Relaxed crystal structures

Ag2MnTeO6 (R3), relaxed in r2SCAN+U:
{"group": "R3", "cell": {"a": 5.124, "c": 16.826}, "sites": [["Ag", "3a", 0, 0, 0], ["Ag", "3a", 0, 0, 0.2869], ["Mn", "3a", 0, 0, 0.4794], ["Te", "3a", 0, 0, 0.8074], ["O", "9b", 0.008, 0.3844, 0.0794], ["O", "9b", 0.0498, 0.7148, 0.5409]]}

AgMnO2 (I-42d), relaxed in r2SCAN+U:
{"group": "I-42d", "cell": {"a": 5.641, "c": 6.289}, "sites": [["Ag", "4a", 0, 0, 0], ["Mn", "4b", 0, 0, 0.5], ["O", "8d", 0.3251, 0.25, 0.125]]}
